Relaxed surfaces of BPt8Ni8 (I4/mmm)

Miller indices refer to the conventional cell with roughly a = 7.7 Å, c = 7.3 Å. A slab's termination, or an adsorbate's site, needn't be the most stable one. Unless it was free, the lattice is the bulk crystal's, which may come from another functional.

A (111) slab (4 B, 32 Ni and 32 Pt atoms, net moment 40 μB), relaxed in r2SCAN with the first 34 atoms held:
68
Lattice="10.6219 0 0 4.8931 9.4277 0 0 0 21.9649" pbc="T T F"
Pt 9.538 1.033 9.326
Ni 1.729 1.051 9.3
Pt 5.311 7.989 9.326
Pt 4.299 0.996 9.381
Ni 6.952 0.997 9.379
Pt 2.864 3.357 9.381
Ni 5.52 3.354 9.379
Pt 8.175 3.352 9.377
Ni 10.831 3.354 9.379
Ni 4.088 5.711 9.379
Pt 6.741 5.712 9.377
Pt 12.124 5.675 9.432
Ni 7.966 8.068 9.379
Pt 10.622 8.147 9.432
Ni 13.277 8.068 9.379
Ni 9.311 5.658 9.458
B 0.418 0.254 10.474
Pt 5.729 1.789 11.516
Pt 4.227 4.261 11.516
Ni 7.04 4.278 11.491
Ni 3.073 1.867 11.569
Ni 8.384 1.867 11.569
Pt 11.04 1.946 11.623
Pt 9.61 4.223 11.571
Ni 12.263 4.224 11.569
Ni 5.52 6.581 11.569
Pt 8.175 6.584 11.571
Ni 10.831 6.581 11.569
Pt 13.486 6.579 11.568
Pt 6.813 8.902 11.623
Ni 9.399 8.938 11.569
Pt 12.052 8.94 11.568
Ni 14.622 8.885 11.648
B 5.729 3.481 12.665
Ni 11.954 7.264 7.09
Ni 0.214 0.13 7.187
Pt 2.824 0.107 7.231
Ni 5.523 0.141 7.215
Pt 8.123 0.109 7.249
Ni 9.385 2.442 7.196
Pt 1.396 2.457 7.231
Ni 4.092 2.487 7.245
Pt 10.564 4.699 7.176
Ni 2.669 4.837 7.215
Ni 7.933 4.821 7.215
Pt 3.839 7.159 7.249
Ni 6.491 7.205 7.196
Pt 9.037 7.212 7.176
Pt 6.687 2.458 7.268
Pt 5.262 4.803 7.268
B 10.633 6.461 8.197
Pt 3.329 0.423 13.704
Ni 5.949 0.364 13.742
Pt 8.638 0.406 13.723
Pt 1.909 2.759 13.704
Ni 3.063 5.113 13.742
Ni 8.374 5.088 13.732
Pt 4.34 7.48 13.723
Ni 12.344 7.501 13.719
Ni 0.623 0.378 13.763
Ni 4.426 2.689 13.838
Pt 7.294 2.72 13.764
Ni 9.852 2.686 13.764
Pt 11.057 5.022 13.764
Pt 5.775 5.221 13.764
Ni 6.923 7.507 13.764
Pt 9.551 7.5 13.764
B 11.026 6.7 14.785

A (111) slab (4 B, 32 Ni and 32 Pt atoms, net moment 40.1 μB), relaxed in r2SCAN with the first 34 atoms held:
68
Lattice="10.6219 0 0 4.8931 9.4277 0 0 0 21.9649" pbc="T T F"
Ni 11.954 7.264 5.84
Ni 0.214 0.13 5.937
Ni 9.385 2.442 5.946
Pt 10.564 4.699 5.926
Ni 6.491 7.205 5.946
Pt 9.037 7.212 5.926
Pt 2.824 0.107 5.981
Ni 5.523 0.141 5.965
Pt 8.123 0.109 5.999
Pt 1.396 2.457 5.981
Ni 4.092 2.487 5.995
Pt 6.687 2.458 6.018
Ni 2.669 4.837 5.965
Pt 5.262 4.803 6.018
Ni 7.933 4.821 5.965
Pt 3.839 7.159 5.999
B 10.633 6.461 6.947
Pt 4.299 0.996 8.131
Ni 6.952 0.997 8.129
Pt 9.538 1.033 8.076
Ni 1.729 1.051 8.05
Pt 2.864 3.357 8.131
Ni 5.52 3.354 8.129
Pt 8.175 3.352 8.127
Ni 10.831 3.354 8.129
Ni 4.088 5.711 8.129
Pt 6.741 5.712 8.127
Pt 5.311 7.989 8.076
Ni 7.966 8.068 8.129
Ni 13.277 8.068 8.129
Ni 9.311 5.658 8.208
Pt 12.124 5.675 8.182
Pt 10.622 8.147 8.182
B 0.418 0.254 9.224
Pt 5.74 1.83 10.242
Pt 4.269 4.251 10.242
Ni 3.085 1.875 10.327
Ni 8.384 1.872 10.342
Pt 11.034 1.957 10.337
Ni 12.278 4.232 10.326
Ni 7.03 4.272 10.269
Pt 9.626 4.252 10.3
Ni 5.523 6.579 10.342
Pt 8.208 6.586 10.3
Ni 10.823 6.577 10.337
Pt 13.444 6.564 10.321
Pt 6.82 8.892 10.337
Ni 9.412 8.948 10.326
Pt 12.019 8.909 10.321
Ni 14.609 8.877 10.368
B 5.725 3.479 11.531
Pt 3.304 0.409 12.444
Pt 1.885 2.744 12.444
Ni 0.608 0.369 12.475
Ni 5.928 0.372 12.475
Pt 8.625 0.385 12.46
Pt 7.308 2.704 12.547
Ni 9.852 2.672 12.491
Pt 11.05 5.013 12.523
Ni 3.062 5.09 12.475
Ni 8.367 5.084 12.474
Pt 5.766 5.241 12.547
Pt 4.315 7.478 12.46
Ni 6.91 7.514 12.491
Pt 9.54 7.499 12.523
Ni 12.319 7.486 12.48
Ni 4.391 2.668 12.607
B 10.997 6.682 13.551

A (111) slab (4 B, 32 Ni and 32 Pt atoms, net moment 40 μB), relaxed in r2SCAN with the first 34 atoms held:
68
Lattice="10.6219 0 0 4.8931 9.4277 0 0 0 21.9649" pbc="T T F"
B 11.026 6.7 5.93
Ni 4.426 2.689 6.877
Ni 0.623 0.378 6.952
Pt 3.329 0.423 7.011
Ni 5.949 0.364 6.973
Pt 8.638 0.406 6.992
Pt 7.294 2.72 6.951
Ni 9.852 2.686 6.951
Pt 1.909 2.759 7.011
Pt 11.057 5.022 6.95
Ni 3.063 5.113 6.973
Ni 8.374 5.088 6.983
Pt 5.775 5.221 6.951
Pt 4.34 7.48 6.992
Ni 6.923 7.507 6.951
Pt 9.551 7.5 6.95
Ni 12.344 7.501 6.996
B 5.729 3.481 8.05
Ni 3.073 1.867 9.146
Ni 8.384 1.867 9.146
Pt 11.04 1.946 9.092
Pt 9.61 4.223 9.144
Ni 12.263 4.224 9.146
Ni 5.52 6.581 9.146
Pt 8.175 6.584 9.144
Ni 10.831 6.581 9.146
Pt 13.486 6.579 9.147
Pt 6.813 8.902 9.092
Ni 9.399 8.938 9.146
Pt 12.052 8.94 9.147
Ni 14.622 8.885 9.067
Pt 5.729 1.789 9.199
Pt 4.227 4.261 9.199
Ni 7.04 4.278 9.224
B 0.42 0.255 10.223
Pt 4.289 0.999 11.324
Pt 2.862 3.347 11.324
Ni 5.509 3.348 11.346
Pt 8.171 3.354 11.312
Pt 6.741 5.708 11.312
Ni 9.332 5.671 11.271
Pt 12.103 5.694 11.277
Pt 10.629 8.119 11.277
Ni 1.725 1.048 11.4
Ni 6.934 1.004 11.354
Pt 9.546 1.044 11.351
Ni 10.827 3.367 11.354
Ni 4.085 5.692 11.354
Pt 5.324 7.991 11.351
Ni 7.976 8.059 11.354
Ni 13.273 8.065 11.356
B 10.641 6.466 12.557
Ni 0.232 0.141 13.497
Pt 2.84 0.122 13.48
Pt 8.153 0.131 13.458
Ni 5.547 0.152 13.484
Pt 1.417 2.464 13.48
Ni 4.111 2.498 13.462
Pt 6.708 2.475 13.45
Ni 9.403 2.453 13.493
Pt 5.287 4.814 13.45
Ni 7.955 4.834 13.48
Ni 2.69 4.854 13.484
Pt 3.873 7.176 13.458
Ni 6.509 7.216 13.493
Pt 10.584 4.701 13.561
Pt 9.049 7.228 13.561
Ni 11.988 7.285 13.62

A (111) slab with H2O added as an adsorbate (4 B, 2 H, 32 Ni, 1 O and 32 Pt atoms, net moment 41.3 μB), relaxed in r2SCAN with the first 34 atoms held:
71
Lattice="10.6219 0 0 4.8931 9.4277 0 0 0 21.9649" pbc="T T F"
Ni 11.954 7.264 5.84
Ni 0.214 0.13 5.937
Ni 9.385 2.442 5.946
Pt 10.564 4.699 5.926
Ni 6.491 7.205 5.946
Pt 9.037 7.212 5.926
Pt 2.824 0.107 5.981
Ni 5.523 0.141 5.965
Pt 8.123 0.109 5.999
Pt 1.396 2.457 5.981
Ni 4.092 2.487 5.995
Pt 6.687 2.458 6.018
Ni 2.669 4.837 5.965
Pt 5.262 4.803 6.018
Ni 7.933 4.821 5.965
Pt 3.839 7.159 5.999
B 10.633 6.461 6.947
Pt 4.299 0.996 8.131
Ni 6.952 0.997 8.129
Pt 9.538 1.033 8.076
Ni 1.729 1.051 8.05
Pt 2.864 3.357 8.131
Ni 5.52 3.354 8.129
Pt 8.175 3.352 8.127
Ni 10.831 3.354 8.129
Ni 4.088 5.711 8.129
Pt 6.741 5.712 8.127
Pt 5.311 7.989 8.076
Ni 7.966 8.068 8.129
Ni 13.277 8.068 8.129
Ni 9.311 5.658 8.208
Pt 12.124 5.675 8.182
Pt 10.622 8.147 8.182
B 0.418 0.254 9.224
Pt 5.735 1.829 10.245
Pt 4.27 4.251 10.244
Ni 3.079 1.876 10.321
Ni 8.379 1.875 10.337
Pt 9.624 4.248 10.298
Ni 12.274 4.225 10.321
Ni 7.028 4.272 10.269
Ni 5.529 6.575 10.335
Pt 8.208 6.588 10.296
Ni 10.823 6.575 10.334
Pt 13.443 6.561 10.319
Ni 9.407 8.941 10.319
Pt 12.011 8.908 10.325
Pt 11.023 1.94 10.367
Pt 6.806 8.894 10.359
Ni 14.606 8.877 10.371
B 5.723 3.479 11.533
Pt 3.335 0.414 12.435
Pt 8.619 0.39 12.448
Pt 1.907 2.767 12.437
Pt 4.322 7.471 12.447
Ni 5.941 0.376 12.485
Pt 7.309 2.707 12.547
Ni 9.85 2.693 12.499
Pt 11.054 5.017 12.516
Ni 3.072 5.101 12.482
Ni 8.372 5.088 12.472
Ni 6.931 7.493 12.478
Pt 9.549 7.497 12.526
Ni 12.336 7.49 12.479
Ni 0.625 0.393 12.621
Ni 4.403 2.67 12.625
Pt 5.771 5.24 12.552
B 11.016 6.687 13.546
O 0.707 0.372 14.695
H 1.651 0.39 14.91
H 5.285 8.92 14.947

A (111) slab with H2O added as an adsorbate (4 B, 2 H, 32 Ni, 1 O and 32 Pt atoms, net moment 41.1 μB), relaxed in r2SCAN with the first 34 atoms held:
71
Lattice="10.6219 0 0 4.8931 9.4277 0 0 0 21.9649" pbc="T T F"
Ni 11.954 7.264 5.84
Ni 0.214 0.13 5.937
Ni 9.385 2.442 5.946
Pt 10.564 4.699 5.926
Ni 6.491 7.205 5.946
Pt 9.037 7.212 5.926
Pt 2.824 0.107 5.981
Ni 5.523 0.141 5.965
Pt 8.123 0.109 5.999
Pt 1.396 2.457 5.981
Ni 4.092 2.487 5.995
Pt 6.687 2.458 6.018
Ni 2.669 4.837 5.965
Pt 5.262 4.803 6.018
Ni 7.933 4.821 5.965
Pt 3.839 7.159 5.999
B 10.633 6.461 6.947
Pt 4.299 0.996 8.131
Ni 6.952 0.997 8.129
Pt 9.538 1.033 8.076
Ni 1.729 1.051 8.05
Pt 2.864 3.357 8.131
Ni 5.52 3.354 8.129
Pt 8.175 3.352 8.127
Ni 10.831 3.354 8.129
Ni 4.088 5.711 8.129
Pt 6.741 5.712 8.127
Pt 5.311 7.989 8.076
Ni 7.966 8.068 8.129
Ni 13.277 8.068 8.129
Ni 9.311 5.658 8.208
Pt 12.124 5.675 8.182
Pt 10.622 8.147 8.182
B 0.418 0.254 9.224
Pt 5.736 1.831 10.247
Pt 4.267 4.248 10.247
Ni 3.081 1.872 10.335
Ni 8.383 1.876 10.347
Pt 11.032 1.957 10.338
Ni 12.27 4.233 10.326
Ni 7.03 4.272 10.277
Pt 9.63 4.255 10.304
Ni 5.527 6.576 10.347
Pt 8.213 6.588 10.304
Ni 10.826 6.579 10.342
Pt 13.449 6.559 10.317
Pt 6.819 8.889 10.338
Ni 9.41 8.941 10.326
Pt 12.017 8.916 10.316
Ni 14.608 8.876 10.369
B 5.722 3.477 11.547
Pt 3.303 0.383 12.447
Pt 1.863 2.755 12.448
Ni 12.288 7.468 12.446
Ni 0.602 0.366 12.473
Ni 5.924 0.371 12.469
Pt 8.613 0.374 12.466
Ni 9.852 2.684 12.483
Ni 3.059 5.086 12.469
Ni 8.369 5.086 12.468
Pt 4.299 7.472 12.466
Ni 6.922 7.507 12.483
Ni 4.366 2.652 12.589
Pt 7.309 2.7 12.552
Pt 11.06 5.051 12.558
Pt 5.764 5.244 12.553
Pt 9.58 7.489 12.558
B 11.017 6.692 13.704
O 11.25 6.822 15.255
H 12.088 6.373 15.467
H 11.346 7.769 15.463

A (111) slab with H2O added as an adsorbate (4 B, 2 H, 32 Ni, 1 O and 32 Pt atoms, net moment 41.1 μB), relaxed in r2SCAN with the first 34 atoms held:
71
Lattice="10.6219 0 0 4.8931 9.4277 0 0 0 21.9649" pbc="T T F"
B 11.026 6.7 5.93
Ni 4.426 2.689 6.877
Ni 0.623 0.378 6.952
Pt 3.329 0.423 7.011
Ni 5.949 0.364 6.973
Pt 8.638 0.406 6.992
Pt 7.294 2.72 6.951
Ni 9.852 2.686 6.951
Pt 1.909 2.759 7.011
Pt 11.057 5.022 6.95
Ni 3.063 5.113 6.973
Ni 8.374 5.088 6.983
Pt 5.775 5.221 6.951
Pt 4.34 7.48 6.992
Ni 6.923 7.507 6.951
Pt 9.551 7.5 6.95
Ni 12.344 7.501 6.996
B 5.729 3.481 8.05
Ni 3.073 1.867 9.146
Ni 8.384 1.867 9.146
Pt 11.04 1.946 9.092
Pt 9.61 4.223 9.144
Ni 12.263 4.224 9.146
Ni 5.52 6.581 9.146
Pt 8.175 6.584 9.144
Ni 10.831 6.581 9.146
Pt 13.486 6.579 9.147
Pt 6.813 8.902 9.092
Ni 9.399 8.938 9.146
Pt 12.052 8.94 9.147
Ni 14.622 8.885 9.067
Pt 5.729 1.789 9.199
Pt 4.227 4.261 9.199
Ni 7.04 4.278 9.224
B 0.422 0.259 10.223
Pt 4.295 0.995 11.318
Pt 9.547 1.044 11.349
Ni 5.512 3.344 11.342
Pt 2.865 3.355 11.349
Pt 8.179 3.358 11.314
Ni 10.835 3.366 11.334
Pt 6.738 5.706 11.308
Ni 9.337 5.678 11.266
Pt 12.126 5.696 11.312
Pt 10.631 8.111 11.276
Ni 6.936 1.004 11.354
Ni 1.74 1.052 11.383
Ni 4.089 5.695 11.357
Pt 5.341 7.998 11.352
Ni 7.984 8.054 11.352
Ni 13.278 8.072 11.352
B 10.646 6.467 12.568
Pt 5.283 4.804 13.439
Pt 3.879 7.19 13.445
Ni 0.223 0.129 13.504
Pt 2.84 0.124 13.474
Pt 8.145 0.137 13.456
Ni 5.54 0.153 13.48
Pt 1.376 2.436 13.466
Ni 9.386 2.435 13.495
Ni 4.12 2.47 13.452
Pt 6.707 2.474 13.454
Pt 10.543 4.679 13.527
Ni 7.934 4.836 13.486
Ni 6.508 7.208 13.492
Ni 2.67 4.853 13.607
Pt 9.045 7.229 13.56
Ni 11.985 7.313 13.617
O 2.642 4.742 15.683
H 2.088 3.963 15.847
H 3.537 4.496 15.957

A (111) slab with NH3 added as an adsorbate (4 B, 3 H, 1 N, 32 Ni and 32 Pt atoms, net moment 41.1 μB), relaxed in r2SCAN with the first 34 atoms held:
72
Lattice="10.6219 0 0 4.8931 9.4277 0 0 0 21.9649" pbc="T T F"
Ni 11.954 7.264 5.84
Ni 0.214 0.13 5.937
Ni 9.385 2.442 5.946
Pt 10.564 4.699 5.926
Ni 6.491 7.205 5.946
Pt 9.037 7.212 5.926
Pt 2.824 0.107 5.981
Ni 5.523 0.141 5.965
Pt 8.123 0.109 5.999
Pt 1.396 2.457 5.981
Ni 4.092 2.487 5.995
Pt 6.687 2.458 6.018
Ni 2.669 4.837 5.965
Pt 5.262 4.803 6.018
Ni 7.933 4.821 5.965
Pt 3.839 7.159 5.999
B 10.633 6.461 6.947
Pt 4.299 0.996 8.131
Ni 6.952 0.997 8.129
Pt 9.538 1.033 8.076
Ni 1.729 1.051 8.05
Pt 2.864 3.357 8.131
Ni 5.52 3.354 8.129
Pt 8.175 3.352 8.127
Ni 10.831 3.354 8.129
Ni 4.088 5.711 8.129
Pt 6.741 5.712 8.127
Pt 5.311 7.989 8.076
Ni 7.966 8.068 8.129
Ni 13.277 8.068 8.129
Ni 9.311 5.658 8.208
Pt 12.124 5.675 8.182
Pt 10.622 8.147 8.182
B 0.418 0.254 9.224
Pt 5.737 1.834 10.249
Pt 4.271 4.247 10.249
Ni 3.074 1.869 10.337
Pt 11.02 1.956 10.34
Ni 12.266 4.229 10.323
Ni 7.022 4.267 10.273
Pt 9.609 4.256 10.303
Pt 8.204 6.568 10.302
Ni 10.823 6.577 10.339
Pt 13.446 6.557 10.319
Pt 6.813 8.88 10.34
Ni 9.404 8.939 10.322
Pt 12.014 8.914 10.319
Ni 8.377 1.876 10.352
Ni 5.524 6.571 10.352
Ni 14.606 8.875 10.374
B 5.727 3.48 11.555
Pt 3.295 0.376 12.445
Pt 1.851 2.752 12.446
Ni 0.596 0.362 12.471
Ni 5.918 0.366 12.471
Pt 8.608 0.368 12.469
Ni 9.836 2.699 12.477
Ni 3.051 5.085 12.471
Ni 8.368 5.085 12.454
Pt 11.05 5.056 12.549
Pt 4.292 7.471 12.468
Ni 6.927 7.487 12.477
Pt 9.578 7.48 12.548
Ni 12.277 7.46 12.468
Ni 4.355 2.647 12.579
Pt 7.299 2.689 12.569
Pt 5.75 5.239 12.569
B 11.014 6.694 13.736
N 11.073 6.735 15.315
H 11.117 7.699 15.642
H 11.892 6.231 15.653
H 10.237 6.297 15.699
